Relaxed structures from a DFT study of interstitial Ti at the 30° Shockley partial in Si (Fd-3m)

They can include metastable forms and reference structures, such as a clean host or a free molecule. Learned potentials proposed many of the starting structures, and made any amorphous part.

The defect in the dipole's cell (Si576Ti, charge +1, net moment 3 μB), relaxed in r2SCAN:
577
Lattice="20.5541 -18.8822 0.9265 19.5229 18.8822 -0.7957 0 0 15.3992" pbc="T T T"
Si 11.994 9.028 -0.316
Si 27.567 9.829 -0.265
Si 16.501 5.887 -0.151
Si 25.381 6.677 -0.178
Si 25.362 9.026 -0.184
Si 14.234 9.808 -0.201
Si 14.26 12.176 -0.178
Si 16.551 3.531 -0.086
Si 23.227 3.532 -0.075
Si 23.174 5.885 -0.126
Si 18.726 6.667 -0.123
Si 18.708 9.023 -0.137
Si 20.931 9.806 -0.133
Si 20.94 12.163 -0.104
Si 23.159 12.95 -0.13
Si 16.502 12.951 -0.114
Si 23.194 15.306 -0.064
Si 21.02 2.742 -0.048
Si 16.559 15.31 -0.039
Si 18.802 16.106 -0.014
Si 12.38 -0.412 0.14
Si 18.918 -0.397 0.083
Si 14.552 0.388 0.067
Si 21.124 0.389 0.062
Si 25.728 -2.744 0.217
Si 12.422 -2.778 0.265
Si 10.288 -6.033 0.435
Si 10.283 -3.725 0.436
Si 30.383 -3.478 0.356
Si 30.327 -5.866 0.501
Si 8.048 -6.723 0.555
Si 5.877 -2.773 0.672
Si 32.626 -2.711 0.831
Si 5.952 -0.393 0.849
Si 3.788 0.408 0.942
Si 39.554 -0.409 1.068
Si 37.365 0.397 1.12
Si 4.065 2.762 1.163
Si 6.333 3.527 1.243
Si 32.831 -0.369 1.279
Si 6.377 5.891 1.318
Si 33.12 3.61 1.431
Si 33.135 5.95 1.479
Si 8.627 6.642 1.518
Si 30.91 2.876 1.643
Si 28.703 6.725 1.606
Si 28.689 9.063 1.631
Si 10.875 9.838 1.582
Si 9.186 -0.624 1.717
Si 10.951 2.692 1.68
Si 13.137 5.878 1.68
Si 26.506 5.912 1.736
Si 15.359 9.029 1.737
Si 13.174 3.515 1.761
Si 26.541 3.559 1.771
Si 19.843 5.881 1.811
Si 15.368 6.667 1.758
Si 22.06 6.664 1.8
Si 22.039 9.017 1.788
Si 17.591 9.808 1.784
Si 24.254 9.801 1.751
Si 24.254 12.15 1.776
Si 17.608 12.168 1.814
Si 19.838 12.952 1.83
Si 28.837 -0.371 1.926
Si 24.498 0.392 1.93
Si 17.68 2.744 1.862
Si 24.35 2.747 1.85
Si 19.897 3.527 1.867
Si 19.888 15.309 1.902
Si 22.113 16.107 1.884
Si 15.597 -0.4 2.041
Si 22.283 -0.394 1.98
Si 11.247 0.367 2.036
Si 17.802 0.392 2.003
Si 17.967 -16.116 2.096
Si 20.192 -15.321 2.078
Si 20.239 -12.965 2.15
Si 26.852 -3.574 2.147
Si 20.162 -3.538 2.106
Si 15.723 -2.753 2.126
Si 22.375 -2.748 2.091
Si 15.824 -12.157 2.204
Si 22.469 -12.184 2.166
Si 15.822 -9.808 2.229
Si 22.482 -9.826 2.194
Si 24.715 -9.053 2.241
Si 18.038 -9.027 2.191
Si 18.013 -6.674 2.178
Si 24.701 -6.693 2.213
Si 13.571 -5.904 2.242
Si 20.231 -5.893 2.165
Si 13.525 -3.552 2.191
Si 29.168 -2.773 2.174
Si 11.389 -9.061 2.348
Si 26.936 -5.922 2.292
Si 9.169 -2.884 2.327
Si 30.899 0.617 2.263
Si 29.202 -9.858 2.4
Si 11.375 -6.724 2.37
Si 31.452 -6.659 2.473
Si 6.942 -5.955 2.5
Si 6.961 -3.617 2.546
Si 33.702 -5.906 2.666
Si 33.745 -3.542 2.748
Si 7.257 0.364 2.697
Si 36.014 -2.773 2.822
Si 2.717 -0.407 2.86
Si 0.527 0.398 2.913
Si 36.295 -0.418 3.039
Si 34.134 0.389 3.129
Si 7.478 2.704 3.151
Si 34.204 2.77 3.308
Si 32.036 6.726 3.424
Si 9.749 3.43 3.536
Si 29.822 3.739 3.54
Si 9.754 5.821 3.477
Si 29.794 6.046 3.543
Si 11.995 9.026 3.533
Si 11.989 6.645 3.578
Si 27.583 9.813 3.585
Si 14.318 2.735 3.728
Si 27.659 2.86 3.718
Si 16.495 5.883 3.7
Si 23.183 5.883 3.723
Si 18.721 6.665 3.727
Si 25.392 6.678 3.672
Si 18.707 9.022 3.711
Si 25.369 9.028 3.665
Si 14.232 9.811 3.651
Si 20.931 9.807 3.716
Si 14.256 12.181 3.677
Si 20.946 12.164 3.743
Si 16.497 12.954 3.742
Si 23.168 12.951 3.717
Si 21.027 2.743 3.8
Si 16.544 3.525 3.766
Si 23.235 3.528 3.774
Si 16.55 15.313 3.821
Si 23.215 15.309 3.78
Si 18.789 16.106 3.841
Si 18.957 -0.395 3.918
Si 25.543 -0.399 3.904
Si 14.439 0.386 3.948
Si 21.162 0.391 3.898
Si 27.73 0.52 3.859
Si 21.277 -16.117 3.997
Si 16.888 -15.312 4.044
Si 23.519 -15.324 4.022
Si 19.052 -2.748 4.025
Si 12.226 -0.429 4.046
Si 16.919 -12.956 4.111
Si 23.575 -12.965 4.095
Si 19.138 -12.174 4.084
Si 19.142 -9.818 4.113
Si 21.367 -9.042 4.117
Si 21.34 -6.687 4.101
Si 16.903 -5.891 4.104
Si 23.572 -5.928 4.13
Si 23.426 -3.576 4.061
Si 16.845 -3.539 4.051
Si 12.414 -2.775 4.122
Si 25.628 -2.829 4.082
Ti 27.911 -1.947 4.076
Si 25.818 -12.193 4.161
Si 12.512 -9.827 4.244
Si 25.842 -9.826 4.182
Si 14.717 -9.025 4.164
Si 14.693 -6.677 4.155
Si 28.092 -6.673 4.247
Si 28.084 -9.051 4.297
Si 10.245 -5.913 4.292
Si 10.224 -3.553 4.299
Si 30.361 -3.463 4.284
Si 8.046 -6.723 4.407
Si 30.323 -5.848 4.363
Si 5.918 -2.792 4.513
Si 6.132 -0.431 4.636
Si 32.63 -2.719 4.669
Si 3.925 0.39 4.745
Si 30.969 0.654 4.709
Si 33 -0.391 5.031
Si 39.494 -0.408 4.958
Si 37.301 0.398 5.024
Si 4.084 2.754 5.002
Si 6.347 3.516 5.077
Si 6.386 5.884 5.16
Si 33.15 3.629 5.256
Si 33.148 5.963 5.326
Si 30.949 2.895 5.38
Si 8.632 6.641 5.363
Si 10.876 9.834 5.431
Si 10.923 2.679 5.544
Si 13.128 5.867 5.533
Si 28.7 6.726 5.51
Si 28.689 9.063 5.506
Si 13.159 3.499 5.615
Si 26.499 5.912 5.598
Si 15.362 6.659 5.609
Si 22.062 6.663 5.646
Si 15.357 9.022 5.585
Si 22.038 9.016 5.636
Si 17.59 9.804 5.633
Si 24.253 9.799 5.6
Si 24.25 12.147 5.63
Si 17.685 2.745 5.708
Si 24.344 2.738 5.706
Si 19.9 3.528 5.714
Si 26.533 3.56 5.661
Si 19.846 5.882 5.657
Si 17.613 12.163 5.66
Si 19.842 12.951 5.676
Si 19.896 15.308 5.745
Si 22.123 16.107 5.724
Si 15.633 -0.401 5.845
Si 29.081 -0.29 5.793
Si 17.829 0.393 5.823
Si 24.456 0.381 5.832
Si 20.184 -15.319 5.936
Si 22.251 -0.399 5.852
Si 17.956 -16.115 5.956
Si 20.236 -12.962 6.004
Si 22.466 -12.177 6.02
Si 22.486 -9.818 6.047
Si 18.04 -9.024 6.044
Si 18.012 -6.672 6.032
Si 20.229 -5.893 6.022
Si 13.532 -3.556 6.04
Si 20.16 -3.54 5.967
Si 15.729 -2.754 5.968
Si 22.371 -2.749 5.99
Si 11.09 0.347 5.986
Si 15.834 -12.148 6.05
Si 15.825 -9.801 6.08
Si 24.721 -9.041 6.095
Si 24.716 -6.678 6.076
Si 13.576 -5.907 6.084
Si 26.96 -5.907 6.148
Si 26.914 -3.55 6.092
Si 11.389 -9.065 6.174
Si 11.379 -6.729 6.172
Si 29.198 -2.677 6.197
Si 29.203 -9.859 6.25
Si 31.45 -6.666 6.321
Si 9.143 -2.874 6.305
Si 6.936 -5.958 6.355
Si 6.943 -3.622 6.425
Si 33.693 -5.9 6.521
Si 33.735 -3.531 6.606
Si 35.997 -2.764 6.679
Si 2.779 -0.406 6.657
Si 0.586 0.398 6.722
Si 7.091 0.392 6.651
Si 36.156 -0.399 6.936
Si 9.142 -0.622 6.961
Si 33.951 0.428 7.049
Si 7.449 2.722 7.021
Si 34.164 2.79 7.169
Si 9.747 5.826 7.331
Si 32.034 6.722 7.274
Si 9.733 3.438 7.392
Si 29.856 3.554 7.386
Si 29.834 5.914 7.39
Si 11.985 6.645 7.429
Si 11.995 9.024 7.382
Si 27.567 9.827 7.436
Si 16.501 5.887 7.548
Si 25.381 6.677 7.528
Si 25.362 9.025 7.517
Si 14.234 9.808 7.498
Si 14.261 12.175 7.52
Si 14.332 2.735 7.573
Si 27.665 2.781 7.571
Si 16.551 3.531 7.614
Si 23.227 3.526 7.626
Si 23.174 5.881 7.572
Si 18.726 6.667 7.576
Si 18.708 9.023 7.561
Si 20.932 9.806 7.566
Si 20.94 12.162 7.595
Si 23.159 12.95 7.569
Si 16.503 12.952 7.585
Si 23.194 15.305 7.635
Si 25.636 -0.395 7.735
Si 27.84 0.438 7.674
Si 21.019 2.741 7.652
Si 16.561 15.311 7.66
Si 18.803 16.106 7.684
Si 21.29 -16.117 7.84
Si 12.38 -0.412 7.838
Si 18.916 -0.398 7.779
Si 14.552 0.388 7.766
Si 21.122 0.388 7.76
Si 16.867 -15.315 7.901
Si 23.531 -15.326 7.862
Si 23.581 -12.968 7.939
Si 19.134 -12.174 7.937
Si 16.834 -3.538 7.904
Si 23.53 -3.541 7.915
Si 19.041 -2.75 7.881
Si 16.911 -12.957 7.964
Si 25.824 -12.2 8.005
Si 19.146 -9.817 7.964
Si 25.845 -9.831 8.031
Si 14.709 -9.031 8.015
Si 21.37 -9.035 7.969
Si 14.681 -6.682 8.008
Si 21.353 -6.677 7.952
Si 16.892 -5.891 7.956
Si 23.58 -5.898 7.981
Si 12.421 -2.779 7.964
Si 25.754 -2.741 7.954
Si 12.495 -9.815 8.096
Si 28.085 -9.055 8.15
Si 28.089 -6.677 8.108
Si 10.288 -6.034 8.135
Si 10.283 -3.726 8.135
Si 30.325 -5.86 8.209
Si 30.353 -3.47 8.184
Si 8.048 -6.724 8.255
Si 5.877 -2.774 8.371
Si 32.617 -2.713 8.536
Si 5.952 -0.393 8.549
Si 3.788 0.408 8.641
Si 39.553 -0.409 8.768
Si 37.364 0.398 8.821
Si 4.065 2.762 8.863
Si 6.334 3.526 8.943
Si 32.823 -0.371 8.984
Si 6.378 5.89 9.018
Si 33.119 3.613 9.136
Si 33.136 5.951 9.181
Si 8.627 6.641 9.218
Si 28.701 6.723 9.311
Si 28.689 9.061 9.332
Si 10.878 9.832 9.28
Si 9.186 -0.625 9.416
Si 10.951 2.692 9.379
Si 30.912 2.879 9.356
Si 13.138 5.876 9.379
Si 26.505 5.906 9.441
Si 15.359 9.028 9.436
Si 13.175 3.514 9.461
Si 26.546 3.554 9.496
Si 19.843 5.881 9.51
Si 15.368 6.666 9.458
Si 22.061 6.663 9.499
Si 22.039 9.016 9.487
Si 17.591 9.808 9.483
Si 24.253 9.802 9.451
Si 17.609 12.167 9.513
Si 24.254 12.15 9.476
Si 19.838 12.952 9.529
Si 24.477 0.392 9.641
Si 17.68 2.744 9.561
Si 24.351 2.746 9.551
Si 19.896 3.527 9.567
Si 19.889 15.309 9.601
Si 22.113 16.106 9.583
Si 15.597 -0.4 9.74
Si 22.273 -0.401 9.677
Si 28.833 -0.371 9.666
Si 11.247 0.366 9.736
Si 17.802 0.392 9.701
Si 17.967 -16.115 9.797
Si 20.193 -15.32 9.779
Si 20.174 -3.537 9.81
Si 15.72 -2.753 9.826
Si 22.391 -2.753 9.816
Si 20.241 -12.963 9.85
Si 15.825 -12.155 9.905
Si 22.471 -12.181 9.867
Si 15.822 -9.807 9.929
Si 22.486 -9.822 9.896
Si 18.038 -9.026 9.891
Si 24.719 -9.046 9.943
Si 18.014 -6.674 9.878
Si 24.707 -6.684 9.922
Si 13.57 -5.904 9.942
Si 20.231 -5.891 9.868
Si 13.523 -3.552 9.891
Si 26.899 -3.534 9.915
Si 11.388 -9.062 10.049
Si 26.937 -5.896 9.998
Si 9.169 -2.884 10.027
Si 29.117 -2.7 10.003
Si 30.896 0.619 9.968
Si 29.203 -9.86 10.103
Si 11.375 -6.724 10.071
Si 31.457 -6.668 10.169
Si 6.942 -5.955 10.2
Si 6.96 -3.617 10.246
Si 33.704 -5.908 10.363
Si 33.754 -3.544 10.444
Si 7.257 0.364 10.397
Si 36.019 -2.773 10.519
Si 2.717 -0.407 10.559
Si 0.527 0.398 10.612
Si 36.293 -0.418 10.739
Si 34.129 0.385 10.832
Si 7.479 2.703 10.851
Si 34.203 2.766 11.009
Si 32.03 6.72 11.125
Si 9.749 3.428 11.236
Si 29.794 3.722 11.245
Si 9.755 5.819 11.176
Si 29.789 6.03 11.245
Si 11.997 9.022 11.232
Si 11.99 6.643 11.278
Si 27.582 9.813 11.285
Si 14.319 2.736 11.428
Si 27.655 2.776 11.418
Si 16.496 5.883 11.399
Si 23.183 5.884 11.421
Si 18.722 6.665 11.427
Si 25.391 6.681 11.372
Si 18.707 9.022 11.411
Si 25.368 9.029 11.365
Si 14.234 9.81 11.35
Si 20.931 9.806 11.415
Si 14.257 12.179 11.375
Si 20.946 12.164 11.443
Si 16.498 12.952 11.441
Si 23.167 12.952 11.417
Si 21.026 2.743 11.499
Si 16.544 3.526 11.466
Si 23.233 3.531 11.472
Si 16.553 15.312 11.518
Si 23.215 15.309 11.48
Si 18.792 16.106 11.541
Si 18.954 -0.396 11.617
Si 25.525 -0.4 11.612
Si 14.441 0.386 11.648
Si 21.158 0.39 11.597
Si 27.694 0.409 11.555
Si 21.277 -16.117 11.696
Si 16.887 -15.313 11.745
Si 23.519 -15.324 11.721
Si 16.844 -3.54 11.749
Si 19.05 -2.75 11.721
Si 12.227 -0.429 11.746
Si 16.919 -12.957 11.811
Si 23.576 -12.965 11.794
Si 19.139 -12.173 11.784
Si 19.145 -9.817 11.813
Si 21.368 -9.036 11.816
Si 21.347 -6.68 11.801
Si 16.901 -5.892 11.803
Si 23.572 -5.901 11.828
Si 23.519 -3.545 11.76
Si 12.413 -2.774 11.822
Si 25.737 -2.748 11.796
Si 25.819 -12.192 11.86
Si 12.509 -9.831 11.944
Si 25.844 -9.825 11.881
Si 14.714 -9.027 11.863
Si 14.692 -6.679 11.854
Si 28.092 -6.667 11.948
Si 28.084 -9.047 11.997
Si 10.244 -5.913 11.992
Si 30.33 -5.846 12.048
Si 10.223 -3.553 11.999
Si 30.349 -3.457 11.977
Si 8.045 -6.723 12.107
Si 5.918 -2.792 12.213
Si 6.132 -0.431 12.336
Si 32.632 -2.732 12.359
Si 3.925 0.39 12.444
Si 30.94 0.616 12.423
Si 32.989 -0.402 12.729
Si 39.495 -0.408 12.657
Si 37.303 0.397 12.722
Si 4.084 2.753 12.702
Si 6.347 3.516 12.776
Si 6.386 5.884 12.858
Si 33.137 3.617 12.954
Si 33.142 5.953 13.024
Si 30.937 2.869 13.073
Si 8.633 6.639 13.061
Si 10.877 9.832 13.127
Si 10.923 2.678 13.244
Si 13.128 5.867 13.234
Si 28.697 6.726 13.206
Si 28.688 9.062 13.205
Si 13.159 3.5 13.316
Si 26.538 3.555 13.337
Si 26.5 5.906 13.294
Si 15.362 6.659 13.309
Si 22.062 6.664 13.345
Si 15.357 9.022 13.286
Si 22.038 9.017 13.336
Si 17.591 9.803 13.333
Si 24.252 9.801 13.3
Si 24.249 12.148 13.33
Si 28.992 -0.35 13.402
Si 17.685 2.745 13.408
Si 24.343 2.749 13.406
Si 19.901 3.528 13.413
Si 19.846 5.882 13.357
Si 17.612 12.163 13.361
Si 19.842 12.95 13.377
Si 19.895 15.308 13.445
Si 22.123 16.107 13.425
Si 15.633 -0.4 13.546
Si 17.83 0.393 13.524
Si 24.437 0.395 13.524
Si 20.185 -15.32 13.635
Si 22.243 -0.402 13.553
Si 17.957 -16.116 13.655
Si 20.236 -12.962 13.703
Si 15.829 -12.153 13.749
Si 22.466 -12.177 13.719
Si 22.486 -9.818 13.745
Si 18.038 -9.026 13.742
Si 18.011 -6.674 13.731
Si 20.227 -5.893 13.718
Si 13.531 -3.555 13.739
Si 20.164 -3.539 13.658
Si 26.91 -3.521 13.749
Si 15.728 -2.754 13.666
Si 22.376 -2.755 13.658
Si 11.09 0.347 13.686
Si 15.823 -9.805 13.779
Si 24.72 -9.04 13.793
Si 24.712 -6.677 13.766
Si 13.575 -5.907 13.784
Si 26.946 -5.887 13.84
Si 29.141 -2.687 13.807
Si 29.204 -9.861 13.946
Si 11.389 -9.065 13.873
Si 11.379 -6.729 13.871
Si 31.452 -6.669 14.01
Si 9.143 -2.873 14.005
Si 6.936 -5.957 14.054
Si 6.942 -3.621 14.125
Si 33.695 -5.902 14.22
Si 33.741 -3.533 14.298
Si 36.002 -2.765 14.377
Si 2.779 -0.406 14.356
Si 0.587 0.397 14.422
Si 7.091 0.393 14.35
Si 36.158 -0.401 14.634
Si 9.142 -0.621 14.66
Si 33.953 0.424 14.739
Si 7.449 2.722 14.721
Si 34.163 2.786 14.864
Si 9.747 5.827 15.03
Si 32.032 6.72 14.971
Si 9.733 3.439 15.092
Si 29.852 3.55 15.074
Si 29.833 5.911 15.085
Si 11.985 6.648 15.13
Si 27.835 0.427 15.333
Si 14.332 2.735 15.274
Si 27.661 2.773 15.251
Si 25.63 -0.395 15.416
Si 21.291 -16.117 15.539
Si 16.866 -15.317 15.599
Si 23.531 -15.327 15.561
Si 23.581 -12.968 15.637
Si 19.133 -12.175 15.636
Si 21.35 -6.68 15.648
Si 16.834 -3.538 15.601
Si 23.512 -3.545 15.594
Si 19.04 -2.75 15.571
Si 16.91 -12.959 15.662
Si 25.824 -12.199 15.704
Si 19.144 -9.818 15.662
Si 25.844 -9.831 15.727
Si 14.708 -9.032 15.714
Si 21.368 -9.037 15.666
Si 14.681 -6.682 15.707
Si 16.892 -5.891 15.655
Si 23.576 -5.901 15.673
Si 12.494 -9.816 15.794
Si 28.085 -9.054 15.843
Si 28.087 -6.675 15.791
